Relaxed structures from a DFT study of interstitial C at the Σ3 (111)[1-10] symmetric tilt grain boundary in fluorite NiSi2

They can include metastable forms and reference structures, such as a clean host or a free molecule. Learned potentials proposed many of the starting structures, and made any amorphous part.

A periodic cell (CNi70Si140), relaxed in r2SCAN with the first 14 atoms held:
211
Lattice="9.5214 -3.2983 0 7.6171 6.5966 0 0 0 32.7343" pbc="T T T"
Si 1.904 0 1.201
Si 5.713 0 1.201
Si 9.521 0 1.201
Si 3.809 3.298 1.201
Si 7.617 3.298 1.201
Si 11.426 3.298 1.201
Si 15.234 3.298 1.201
Si 1.904 0 31.534
Si 5.713 0 31.534
Si 9.521 0 31.534
Si 3.809 3.298 31.534
Si 7.617 3.298 31.534
Si 11.426 3.298 31.534
Si 15.234 3.298 31.534
Ni 3.808 -1.096 2.083
Ni 7.618 -1.098 2.082
Ni 11.425 -1.097 2.081
Ni 5.713 2.2 2.081
Ni 9.521 2.201 2.081
Ni 13.328 2.2 2.083
Ni 7.616 5.499 2.08
Si 9.522 -2.197 2.659
Si 3.808 1.103 2.66
Si 7.617 1.101 2.659
Si 11.424 1.101 2.661
Si 5.712 4.4 2.658
Si 9.521 4.401 2.657
Si 13.33 4.4 2.655
Si 3.808 -1.101 4.313
Si 7.618 -1.105 4.313
Si 11.424 -1.105 4.312
Si 5.711 2.194 4.311
Si 9.519 2.195 4.312
Si 13.323 2.192 4.314
Si 7.614 5.492 4.31
Ni 9.523 -2.206 5.116
Ni 3.808 1.099 5.118
Ni 7.616 1.095 5.111
Ni 11.418 1.091 5.121
Ni 5.708 4.394 5.11
Ni 9.52 4.396 5.111
Ni 13.33 4.393 5.11
Si 1.905 -0.004 5.84
Si 5.712 -0.005 5.834
Si 9.514 -0.009 5.843
Si 3.805 3.296 5.839
Si 7.614 3.294 5.829
Si 11.423 3.294 5.829
Si 15.233 3.294 5.834
Si 9.524 -2.214 7.422
Si 3.808 1.096 7.422
Si 7.612 1.089 7.416
Si 11.411 1.084 7.424
Si 5.707 4.391 7.415
Si 9.519 4.389 7.415
Si 13.328 4.387 7.415
Ni 1.913 -0.012 8.197
Ni 5.711 -0.01 8.182
Ni 9.503 -0.023 8.203
Ni 13.324 0.001 8.193
Ni 7.611 3.291 8.175
Ni 11.422 3.286 8.172
Ni 15.236 3.29 8.184
Si 5.71 2.19 8.943
Si 9.518 2.188 8.934
Si 7.619 5.489 8.948
Si 3.818 -1.118 8.961
Si 7.601 -1.117 8.981
Si 11.423 -1.108 8.954
Si 13.329 2.203 8.96
Si 1.918 -0.012 10.539
Si 5.712 -0.01 10.529
Si 9.501 -0.031 10.547
Si 13.326 0.004 10.535
Si 7.616 3.287 10.518
Si 11.421 3.282 10.517
Si 15.241 3.287 10.532
Ni 5.707 2.192 11.25
Ni 9.514 2.177 11.23
Ni 3.829 -1.128 11.275
Ni 7.582 -1.131 11.316
Ni 11.423 -1.107 11.262
Ni 13.329 2.216 11.274
Ni 7.626 5.484 11.257
Si 3.806 1.089 12.047
Si 7.608 1.09 12.047
Si 5.716 4.39 12.043
Si 9.525 4.374 12.048
Si 9.522 -2.212 12.058
Si 11.421 1.093 12.051
Si 13.321 4.382 12.184
Si 9.488 2.162 13.648
Si 3.803 -1.1 13.665
Si 11.428 -1.103 13.713
Si 5.708 2.202 13.689
Si 13.339 2.178 13.665
Si 7.64 5.48 13.696
Si 7.601 -1.124 13.757
Ni 9.528 -2.205 14.287
Ni 3.807 1.082 14.28
Ni 7.605 1.086 14.279
Ni 11.43 1.113 14.289
Ni 5.716 4.397 14.277
Ni 9.545 4.366 14.287
Ni 13.311 4.374 14.534
Si 11.372 3.254 15.148
Si 1.901 -0.016 15.167
Si 9.531 0.006 15.163
Si 5.71 0.071 15.174
Si 15.309 3.25 15.174
Si 3.812 3.284 15.166
Si 7.621 3.287 15.167
C 12.671 4.008 16.368
Si 1.902 -0.016 17.569
Si 9.532 0.005 17.574
Si 5.71 0.071 17.561
Si 15.309 3.249 17.561
Si 3.812 3.283 17.569
Si 7.621 3.286 17.568
Si 11.374 3.253 17.588
Ni 13.312 4.374 18.203
Ni 9.529 -2.206 18.449
Ni 11.431 1.112 18.448
Ni 9.547 4.365 18.448
Ni 3.807 1.082 18.456
Ni 7.606 1.086 18.457
Ni 5.717 4.397 18.458
Si 7.602 -1.123 18.978
Si 11.428 -1.103 19.023
Si 5.709 2.202 19.045
Si 7.642 5.48 19.038
Si 3.804 -1.1 19.07
Si 9.489 2.162 19.087
Si 13.341 2.178 19.07
Si 13.323 4.382 20.551
Si 9.525 -2.211 20.678
Si 3.808 1.09 20.688
Si 7.61 1.09 20.689
Si 11.423 1.094 20.686
Si 5.718 4.391 20.692
Si 9.527 4.375 20.687
Ni 7.584 -1.13 21.419
Ni 3.831 -1.126 21.461
Ni 11.425 -1.106 21.474
Ni 5.71 2.193 21.485
Ni 9.517 2.178 21.505
Ni 13.331 2.216 21.462
Ni 7.629 5.485 21.477
Si 1.92 -0.011 22.196
Si 5.714 -0.009 22.206
Si 9.503 -0.029 22.189
Si 13.328 0.005 22.2
Si 7.618 3.288 22.217
Si 11.423 3.283 22.217
Si 15.243 3.288 22.203
Si 3.818 -1.118 23.775
Si 7.601 -1.118 23.755
Si 11.423 -1.108 23.782
Si 5.71 2.189 23.792
Si 9.518 2.188 23.801
Si 13.329 2.202 23.776
Si 7.619 5.489 23.787
Ni 1.913 -0.013 24.538
Ni 9.503 -0.023 24.533
Ni 13.325 0.001 24.542
Ni 5.712 -0.01 24.554
Ni 7.612 3.291 24.56
Ni 11.422 3.286 24.562
Ni 15.236 3.29 24.551
Si 9.524 -2.214 25.314
Si 3.808 1.096 25.313
Si 7.612 1.089 25.319
Si 11.412 1.084 25.311
Si 5.707 4.391 25.32
Si 9.519 4.389 25.32
Si 13.329 4.387 25.32
Si 1.904 -0.006 26.895
Si 5.71 -0.007 26.902
Si 9.513 -0.011 26.893
Si 3.804 3.295 26.896
Si 7.613 3.293 26.907
Si 11.422 3.293 26.907
Si 15.232 3.292 26.902
Ni 9.522 -2.207 27.62
Ni 3.806 1.097 27.617
Ni 7.615 1.093 27.625
Ni 11.417 1.09 27.614
Ni 5.707 4.392 27.626
Ni 9.518 4.395 27.625
Ni 13.328 4.392 27.625
Si 3.807 -1.103 28.422
Si 7.617 -1.107 28.423
Si 11.423 -1.106 28.423
Si 5.71 2.193 28.424
Si 9.518 2.194 28.424
Si 13.322 2.191 28.422
Si 7.612 5.49 28.425
Si 9.521 -2.198 30.076
Si 3.807 1.102 30.075
Si 7.616 1.1 30.078
Si 11.424 1.1 30.074
Si 5.712 4.399 30.078
Si 9.521 4.399 30.079
Si 13.329 4.399 30.081
Ni 3.808 -1.097 30.652
Ni 7.617 -1.099 30.653
Ni 11.425 -1.098 30.654
Ni 5.712 2.2 30.653
Ni 9.521 2.2 30.654
Ni 13.328 2.199 30.651
Ni 7.616 5.498 30.655

A periodic cell (CNi70Si140), relaxed in r2SCAN with the first 14 atoms held:
211
Lattice="9.5214 -3.2983 0 7.6171 6.5966 0 0 0 32.7343" pbc="T T T"
Si 1.904 0 1.201
Si 5.713 0 1.201
Si 9.521 0 1.201
Si 3.809 3.298 1.201
Si 7.617 3.298 1.201
Si 11.426 3.298 1.201
Si 15.234 3.298 1.201
Si 1.904 0 31.534
Si 5.713 0 31.534
Si 9.521 0 31.534
Si 3.809 3.298 31.534
Si 7.617 3.298 31.534
Si 11.426 3.298 31.534
Si 15.234 3.298 31.534
Ni 9.52 2.201 2.05
Ni 3.811 -1.097 2.064
Ni 7.615 -1.098 2.064
Ni 11.424 -1.101 2.065
Ni 5.709 2.203 2.064
Ni 13.329 2.199 2.063
Ni 7.617 5.5 2.063
Si 9.518 -2.197 2.64
Si 3.807 1.101 2.64
Si 7.616 1.103 2.629
Si 11.423 1.1 2.627
Si 5.713 4.402 2.638
Si 9.522 4.399 2.628
Si 13.33 4.398 2.639
Si 3.814 -1.101 4.288
Si 7.608 -1.102 4.288
Si 11.42 -1.109 4.288
Si 5.705 2.203 4.288
Si 9.519 2.197 4.274
Si 13.331 2.19 4.288
Si 7.618 5.501 4.287
Ni 9.509 -2.195 5.087
Ni 3.807 1.097 5.09
Ni 7.612 1.107 5.06
Ni 11.417 1.091 5.06
Ni 5.721 4.401 5.085
Ni 9.529 4.394 5.06
Ni 13.329 4.384 5.087
Si 1.894 -0.007 5.785
Si 5.719 -0.007 5.783
Si 9.51 0.006 5.792
Si 13.328 0.007 5.782
Si 7.627 3.3 5.79
Si 11.421 3.284 5.791
Si 15.233 3.295 5.818
Si 9.502 -2.197 7.388
Si 3.805 1.093 7.388
Si 7.61 1.107 7.364
Si 11.412 1.084 7.364
Si 5.724 4.401 7.386
Si 9.531 4.389 7.364
Si 13.327 4.374 7.388
Ni 1.882 -0.011 8.114
Ni 5.724 -0.02 8.112
Ni 9.49 0.015 8.131
Ni 13.332 0.013 8.11
Ni 7.646 3.305 8.128
Ni 11.417 3.257 8.13
Ni 15.231 3.291 8.171
Si 3.802 -1.126 8.821
Si 11.408 -1.091 8.821
Si 5.73 2.2 8.821
Si 7.619 -1.111 8.935
Si 13.329 2.199 8.935
Si 7.608 5.489 8.935
Si 9.518 2.193 8.959
Si 1.866 -0.024 10.478
Si 5.737 -0.032 10.477
Si 9.483 0.018 10.512
Si 13.329 0.026 10.475
Si 11.413 3.247 10.511
Si 7.651 3.304 10.509
Si 15.229 3.289 10.545
Ni 3.795 -1.15 11.036
Ni 11.389 -1.081 11.036
Ni 5.747 2.203 11.036
Ni 7.627 -1.122 11.243
Ni 13.327 2.209 11.241
Ni 7.593 5.481 11.242
Ni 9.516 2.19 11.296
Si 3.804 1.09 11.636
Si 9.585 -2.187 12.036
Si 5.691 4.319 12.036
Si 13.272 4.438 12.035
Si 11.435 1.026 12.056
Si 7.547 1.111 12.056
Si 9.566 4.436 12.057
C 3.8 1.089 13.434
Si 7.669 -1.104 13.653
Si 9.513 2.191 13.731
Si 13.291 2.237 13.652
Si 7.584 5.436 13.653
Ni 9.607 -2.23 14.293
Si 3.812 -0.646 14.311
Ni 11.439 0.986 14.312
Ni 7.508 1.126 14.312
Si 2.295 1.95 14.312
Si 5.297 1.965 14.314
Ni 5.64 4.32 14.294
Ni 9.595 4.462 14.314
Ni 13.297 4.479 14.292
Si 15.227 3.29 15.142
Si 9.459 -0.003 15.167
Si 11.442 3.241 15.167
Si 7.642 3.335 15.169
Si 1.686 -0.139 15.47
Si 5.926 -0.126 15.469
Si 13.314 0.242 15.469
Ni 3.805 1.091 16.158
Si 9.496 -0.006 17.6
Si 7.626 3.305 17.601
Si 11.427 3.268 17.601
Si 15.229 3.288 17.585
Si 1.922 0.001 17.757
Si 5.686 0.004 17.756
Si 3.803 3.262 17.755
Ni 9.515 -2.206 18.506
Ni 7.605 1.105 18.514
Ni 11.408 1.074 18.513
Ni 5.712 4.385 18.508
Ni 9.534 4.383 18.514
Ni 13.321 4.383 18.506
Ni 3.803 1.087 18.59
Si 7.618 -1.113 19.092
Si 9.515 2.186 19.079
Si 13.322 2.192 19.093
Si 7.607 5.479 19.094
Si 3.809 -1.149 19.157
Si 11.384 -1.099 19.157
Si 5.735 2.21 19.157
Si 9.515 -2.207 20.741
Si 7.618 1.094 20.746
Si 11.418 1.093 20.745
Si 5.712 4.392 20.742
Si 9.518 4.386 20.746
Si 13.328 4.386 20.742
Si 3.805 1.091 20.799
Ni 7.612 -1.108 21.529
Ni 9.518 2.191 21.536
Ni 13.328 2.189 21.529
Ni 7.615 5.491 21.53
Ni 3.808 -1.115 21.554
Ni 11.415 -1.106 21.553
Ni 5.714 2.196 21.555
Si 1.898 -0.012 22.267
Si 5.716 -0.01 22.267
Si 9.513 -0.005 22.266
Si 13.326 -0.002 22.267
Si 7.619 3.294 22.267
Si 11.424 3.284 22.267
Si 15.232 3.29 22.26
Si 3.807 -1.108 23.85
Si 7.615 -1.106 23.836
Si 11.42 -1.105 23.85
Si 9.519 2.193 23.841
Si 13.327 2.193 23.836
Si 7.614 5.491 23.836
Si 5.712 2.195 23.851
Ni 1.898 -0.009 24.604
Ni 5.713 -0.007 24.604
Ni 9.513 -0.005 24.603
Ni 13.325 -0.003 24.604
Ni 7.617 3.295 24.604
Ni 11.423 3.288 24.604
Ni 15.23 3.292 24.596
Si 9.516 -2.205 25.362
Si 3.804 1.093 25.36
Si 7.612 1.095 25.365
Si 11.419 1.092 25.365
Si 5.709 4.393 25.361
Si 9.519 4.39 25.365
Si 13.326 4.39 25.362
Si 1.898 -0.006 26.943
Si 5.709 -0.005 26.943
Si 9.514 -0.004 26.944
Si 13.324 -0.003 26.943
Si 7.613 3.294 26.944
Si 11.42 3.292 26.944
Si 15.229 3.294 26.94
Ni 9.516 -2.203 27.66
Ni 3.804 1.095 27.657
Ni 7.612 1.096 27.663
Ni 11.419 1.094 27.663
Ni 5.708 4.394 27.66
Ni 9.518 4.393 27.663
Ni 13.325 4.393 27.66
Si 3.805 -1.103 28.45
Si 7.612 -1.104 28.45
Si 11.42 -1.105 28.45
Si 5.707 2.195 28.449
Si 13.324 2.194 28.449
Si 7.613 5.493 28.449
Si 9.516 2.194 28.452
Si 9.521 -2.197 30.101
Si 3.808 1.101 30.1
Si 7.617 1.102 30.102
Si 11.425 1.101 30.102
Si 5.712 4.4 30.101
Si 9.521 4.4 30.102
Si 13.33 4.4 30.101
Ni 3.809 -1.097 30.673
Ni 7.617 -1.098 30.672
Ni 11.425 -1.098 30.673
Ni 5.712 2.201 30.672
Ni 9.521 2.201 30.674
Ni 13.329 2.201 30.672
Ni 7.616 5.499 30.672

A periodic cell (CNi70Si140), relaxed in r2SCAN with the first 14 atoms held:
211
Lattice="9.5214 -3.2983 0 7.6171 6.5966 0 0 0 32.7343" pbc="T T T"
Si 1.904 0 1.201
Si 5.713 0 1.201
Si 9.521 0 1.201
Si 3.809 3.298 1.201
Si 7.617 3.298 1.201
Si 11.426 3.298 1.201
Si 15.234 3.298 1.201
Si 1.904 0 31.534
Si 5.713 0 31.534
Si 9.521 0 31.534
Si 3.809 3.298 31.534
Si 7.617 3.298 31.534
Si 11.426 3.298 31.534
Si 15.234 3.298 31.534
Ni 3.807 -1.098 2.08
Ni 7.616 -1.098 2.085
Ni 11.424 -1.093 2.09
Ni 5.713 2.2 2.081
Ni 9.52 2.201 2.084
Ni 13.329 2.201 2.08
Ni 7.618 5.499 2.079
Si 9.521 -2.197 2.66
Si 3.808 1.102 2.654
Si 7.617 1.102 2.662
Si 11.425 1.106 2.665
Si 5.712 4.401 2.654
Si 9.521 4.4 2.661
Si 13.328 4.401 2.66
Si 3.805 -1.095 4.311
Si 7.617 -1.097 4.315
Si 11.425 -1.082 4.32
Si 5.712 2.202 4.312
Si 9.515 2.203 4.315
Si 13.328 2.207 4.311
Si 7.619 5.505 4.309
Ni 9.527 -2.192 5.117
Ni 3.807 1.105 5.108
Ni 7.612 1.1 5.123
Ni 11.424 1.125 5.133
Ni 5.715 4.406 5.103
Ni 9.519 4.402 5.116
Ni 13.326 4.405 5.114
Si 1.909 0.003 5.839
Si 5.706 0.004 5.842
Si 9.523 0.008 5.837
Si 13.331 0.009 5.823
Si 7.615 3.304 5.833
Si 15.233 3.307 5.825
Si 11.424 3.322 5.861
Si 9.532 -2.191 7.419
Si 3.809 1.106 7.412
Si 7.617 1.1 7.426
Si 11.426 1.135 7.435
Si 5.713 4.407 7.407
Si 9.516 4.405 7.42
Si 13.328 4.411 7.419
Ni 1.916 0 8.193
Ni 5.703 0.003 8.199
Ni 9.533 0.008 8.188
Ni 13.329 0.013 8.162
Ni 7.609 3.298 8.185
Ni 15.238 3.309 8.171
Ni 11.422 3.35 8.241
Si 7.621 -1.089 8.936
Si 11.44 -1.094 8.95
Si 13.331 2.211 8.937
Si 7.618 5.503 8.933
Si 3.809 -1.058 9.046
Si 5.702 2.206 8.955
Si 9.52 2.211 8.951
Si 1.908 -0.003 10.541
Si 5.715 0.003 10.547
Si 9.539 0.01 10.523
Si 13.328 0.02 10.499
Si 7.607 3.296 10.524
Si 15.23 3.307 10.508
Si 11.419 3.361 10.59
Ni 7.631 -1.094 11.237
Ni 13.325 2.207 11.238
Ni 7.607 5.495 11.231
Ni 11.454 -1.1 11.261
Ni 5.688 2.202 11.269
Ni 9.517 2.204 11.257
Ni 3.808 -1.018 11.452
Si 9.53 -2.198 12.017
Si 7.617 1.103 12.034
Si 11.421 1.115 12.039
Si 5.703 4.415 12.037
Si 9.497 4.395 12.067
Si 13.354 4.4 12.056
Si 3.808 1.167 12.167
Si 11.457 -1.016 13.641
Si 5.676 2.277 13.65
Si 7.593 5.502 13.639
Si 7.693 -1.094 13.652
Si 9.47 2.221 13.709
Si 13.316 2.264 13.654
Si 3.822 -1.04 14.005
C 3.807 1.71 14.087
Ni 9.614 -2.175 14.258
Ni 7.526 1.128 14.27
Ni 11.398 1.139 14.277
Ni 5.698 4.441 14.278
Ni 9.504 4.421 14.303
Ni 13.387 4.435 14.293
Si 13.315 0.137 15.135
Si 9.494 0.038 15.164
Si 7.591 3.337 15.184
Si 11.435 3.29 15.181
Si 15.283 3.326 15.173
Si 1.693 -0.123 15.293
Si 5.925 -0.118 15.292
Ni 3.804 0.751 15.759
Si 3.808 3.223 17.538
Si 1.914 -0.063 17.617
Si 5.712 -0.062 17.616
Si 9.516 -0.049 17.568
Si 7.616 3.255 17.582
Si 11.434 3.252 17.577
Si 15.245 3.253 17.572
Ni 9.541 -2.253 18.449
Ni 3.812 1.034 18.364
Ni 7.608 1.049 18.446
Ni 11.438 1.034 18.426
Ni 5.693 4.335 18.434
Ni 9.526 4.348 18.454
Ni 13.335 4.354 18.455
Si 11.433 -1.15 19.04
Si 5.712 2.149 19.039
Si 9.528 2.139 19.014
Si 13.328 2.151 19.031
Si 7.599 5.433 19.046
Si 3.811 -1.167 19.067
Si 7.637 -1.158 19.052
Si 3.811 1.053 20.637
Si 9.528 -2.246 20.682
Si 7.62 1.052 20.68
Si 11.435 1.058 20.664
Si 5.705 4.355 20.671
Si 9.521 4.355 20.686
Si 13.338 4.356 20.689
Ni 3.812 -1.133 21.472
Ni 7.627 -1.144 21.484
Ni 11.441 -1.147 21.459
Ni 5.705 2.15 21.459
Ni 9.527 2.152 21.463
Ni 13.331 2.161 21.48
Ni 7.611 5.45 21.478
Si 1.904 -0.043 22.205
Si 5.72 -0.042 22.207
Si 9.536 -0.043 22.2
Si 7.616 3.248 22.196
Si 3.812 3.26 22.203
Si 11.426 3.261 22.201
Si 15.236 3.256 22.215
Si 3.811 -1.127 23.783
Si 7.622 -1.133 23.79
Si 11.433 -1.135 23.776
Si 5.71 2.164 23.776
Si 9.525 2.164 23.777
Si 13.331 2.167 23.788
Si 7.615 5.463 23.786
Ni 9.529 -0.033 24.545
Ni 7.616 3.26 24.541
Ni 11.424 3.271 24.546
Ni 1.902 -0.033 24.55
Ni 5.716 -0.031 24.553
Ni 3.809 3.267 24.55
Ni 15.233 3.267 24.559
Si 9.521 -2.229 25.32
Si 3.807 1.069 25.319
Si 7.621 1.066 25.316
Si 11.427 1.072 25.317
Si 5.713 4.365 25.317
Si 9.517 4.365 25.315
Si 13.328 4.369 25.32
Si 1.901 -0.02 26.901
Si 5.711 -0.02 26.902
Si 9.522 -0.021 26.899
Si 3.806 3.278 26.901
Si 7.614 3.276 26.897
Si 11.422 3.279 26.899
Si 15.231 3.278 26.906
Ni 9.52 -2.217 27.625
Ni 3.806 1.08 27.623
Ni 7.618 1.079 27.621
Ni 11.424 1.082 27.622
Ni 5.712 4.377 27.622
Ni 9.517 4.378 27.62
Ni 13.325 4.379 27.625
Si 3.804 -1.118 28.424
Si 7.614 -1.118 28.424
Si 11.424 -1.116 28.424
Si 5.712 2.179 28.423
Si 9.52 2.181 28.424
Si 13.329 2.18 28.424
Si 7.615 5.479 28.424
Si 9.522 -2.199 30.079
Si 3.808 1.099 30.078
Si 7.617 1.099 30.077
Si 11.426 1.099 30.077
Si 5.713 4.397 30.078
Si 9.521 4.397 30.077
Si 13.329 4.397 30.079
Ni 3.807 -1.099 30.653
Ni 7.617 -1.1 30.654
Ni 11.425 -1.099 30.654
Ni 5.713 2.198 30.652
Ni 9.521 2.199 30.654
Ni 13.33 2.199 30.654
Ni 7.617 5.497 30.653

A periodic cell (CNi70Si140), relaxed in r2SCAN with the first 14 atoms held:
211
Lattice="9.5214 -3.2983 0 7.6171 6.5966 0 0 0 32.7343" pbc="T T T"
Si 1.904 0 1.201
Si 5.713 0 1.201
Si 9.521 0 1.201
Si 3.809 3.298 1.201
Si 7.617 3.298 1.201
Si 11.426 3.298 1.201
Si 15.234 3.298 1.201
Si 1.904 0 31.534
Si 5.713 0 31.534
Si 9.521 0 31.534
Si 3.809 3.298 31.534
Si 7.617 3.298 31.534
Si 11.426 3.298 31.534
Si 15.234 3.298 31.534
Ni 3.809 -1.097 2.076
Ni 7.618 -1.099 2.075
Ni 11.425 -1.098 2.075
Ni 5.713 2.2 2.074
Ni 9.522 2.201 2.074
Ni 13.331 2.199 2.071
Ni 7.618 5.498 2.074
Si 3.809 1.101 2.649
Si 7.618 1.1 2.646
Si 11.427 1.101 2.647
Si 5.714 4.399 2.646
Si 9.523 4.399 2.649
Si 13.331 4.398 2.647
Si 9.523 -2.198 2.651
Si 3.822 -1.105 4.303
Si 7.631 -1.112 4.302
Si 11.435 -1.109 4.303
Si 5.726 2.189 4.301
Si 9.534 2.19 4.301
Si 13.343 2.189 4.299
Si 7.633 5.486 4.302
Ni 9.534 -2.213 5.105
Ni 3.821 1.095 5.101
Ni 7.633 1.086 5.093
Ni 11.441 1.091 5.096
Ni 5.729 4.388 5.094
Ni 9.54 4.387 5.101
Ni 13.345 4.386 5.094
Si 1.921 -0.012 5.822
Si 5.726 -0.012 5.809
Si 9.539 -0.011 5.815
Si 3.824 3.294 5.822
Si 7.633 3.287 5.811
Si 11.444 3.287 5.822
Si 15.246 3.284 5.822
Si 9.543 -2.223 7.407
Si 3.824 1.092 7.403
Si 7.639 1.079 7.393
Si 11.449 1.085 7.398
Si 5.736 4.381 7.397
Si 9.547 4.378 7.403
Si 13.349 4.376 7.395
Ni 5.727 -0.019 8.146
Ni 1.93 -0.022 8.173
Ni 9.549 -0.019 8.159
Ni 3.833 3.297 8.173
Ni 7.641 3.274 8.153
Ni 11.453 3.278 8.173
Ni 15.249 3.273 8.176
Si 3.837 -1.122 8.941
Si 7.636 -1.114 8.898
Si 11.457 -1.115 8.926
Si 5.734 2.179 8.919
Si 9.547 2.179 8.929
Si 7.641 5.469 8.925
Si 13.349 2.184 8.971
Si 1.951 -0.038 10.512
Si 5.728 -0.02 10.486
Si 9.566 -0.021 10.498
Si 3.837 3.293 10.52
Si 7.647 3.267 10.495
Si 11.447 3.266 10.52
Si 15.257 3.26 10.515
Ni 7.639 -1.115 11.181
Ni 11.472 -1.125 11.225
Ni 5.737 2.174 11.213
Ni 9.541 2.172 11.233
Ni 7.652 5.453 11.227
Ni 3.845 -1.134 11.257
Ni 13.344 2.187 11.315
Si 9.6 -2.245 11.983
Si 3.838 1.077 12.045
Si 7.647 1.087 12.027
Si 5.747 4.361 12.042
Si 9.556 4.355 12.049
Si 11.422 1.058 12.067
Si 13.36 4.387 12.084
Si 7.734 -1.25 13.432
Si 5.75 2.181 13.631
Si 3.872 -1.135 13.69
Si 11.479 -1.109 13.701
Si 9.585 2.149 13.718
Si 7.694 5.429 13.66
Si 13.423 2.213 13.767
Ni 9.589 -2.27 14.228
Ni 3.867 1.068 14.278
Ni 7.668 1.107 14.271
Ni 11.536 1.113 14.283
Ni 5.781 4.341 14.27
Ni 9.596 4.369 14.277
Ni 13.466 4.418 14.373
C 7.075 -0.633 15.101
Si 1.95 -0.024 15.149
Si 15.366 3.175 15.184
Si 3.856 3.268 15.166
Si 7.688 3.291 15.153
Si 11.487 3.291 15.17
Si 8.91 -0.52 15.51
Si 5.484 0.143 15.464
Si 1.866 0.003 17.576
Si 13.284 -0.008 17.576
Si 7.578 3.282 17.572
Si 11.401 3.298 17.572
Si 15.198 3.29 17.587
Si 9.473 0.013 17.705
Si 5.643 0.021 17.775
Ni 9.487 4.39 18.446
Ni 9.48 -2.216 18.48
Ni 3.735 1.117 18.519
Ni 7.568 1.107 18.509
Ni 11.376 1.099 18.452
Ni 5.673 4.388 18.456
Ni 13.292 4.392 18.477
Si 13.288 2.187 19.038
Si 7.579 5.48 19.038
Si 3.75 -1.106 19.069
Si 7.583 -1.114 19.091
Si 11.369 -1.097 19.079
Si 5.656 2.215 19.09
Si 9.481 2.218 19.071
Si 9.486 -2.206 20.712
Si 3.762 1.107 20.74
Si 7.58 1.104 20.734
Si 11.389 1.101 20.693
Si 5.68 4.396 20.694
Si 9.485 4.397 20.689
Si 13.293 4.391 20.709
Ni 3.772 -1.102 21.497
Ni 7.582 -1.101 21.505
Ni 11.378 -1.092 21.514
Ni 5.674 2.2 21.515
Ni 9.49 2.203 21.503
Ni 13.295 2.192 21.49
Ni 7.585 5.49 21.493
Si 1.867 -0.001 22.228
Si 5.677 -0.003 22.233
Si 9.483 0.005 22.236
Si 13.291 0.003 22.232
Si 7.584 3.299 22.231
Si 11.395 3.297 22.225
Si 15.201 3.292 22.222
Si 3.78 -1.101 23.807
Si 7.588 -1.1 23.811
Si 11.393 -1.096 23.816
Si 5.684 2.2 23.816
Si 9.495 2.2 23.809
Si 13.302 2.197 23.802
Si 7.59 5.494 23.803
Ni 1.875 0 24.57
Ni 5.683 -0.001 24.574
Ni 9.488 0.003 24.579
Ni 13.299 0.001 24.575
Ni 7.59 3.299 24.574
Ni 11.4 3.297 24.569
Ni 15.206 3.295 24.566
Si 9.492 -2.2 25.335
Si 3.778 1.099 25.338
Si 7.586 1.101 25.34
Si 11.396 1.1 25.339
Si 5.685 4.397 25.337
Si 9.495 4.397 25.336
Si 13.303 4.395 25.336
Si 1.883 -0.002 26.918
Si 5.691 -0.001 26.919
Si 9.499 0 26.922
Si 13.308 0 26.921
Si 7.597 3.298 26.92
Si 11.406 3.297 26.918
Si 15.213 3.296 26.916
Ni 9.501 -2.2 27.637
Ni 3.788 1.099 27.64
Ni 7.595 1.1 27.643
Ni 11.405 1.099 27.641
Ni 5.693 4.397 27.639
Ni 9.504 4.397 27.638
Ni 13.312 4.396 27.639
Si 3.791 -1.101 28.435
Si 7.599 -1.101 28.434
Si 11.406 -1.101 28.435
Si 5.692 2.199 28.436
Si 9.502 2.198 28.436
Si 13.312 2.198 28.436
Si 7.599 5.496 28.434
Si 9.519 -2.197 30.087
Si 3.806 1.102 30.088
Si 7.614 1.102 30.09
Si 11.423 1.102 30.09
Si 5.71 4.4 30.088
Si 9.519 4.4 30.088
Si 13.328 4.399 30.087
Ni 3.807 -1.098 30.662
Ni 7.616 -1.098 30.661
Ni 11.423 -1.098 30.662
Ni 5.71 2.201 30.663
Ni 9.52 2.201 30.663
Ni 13.328 2.2 30.662
Ni 7.616 5.499 30.661
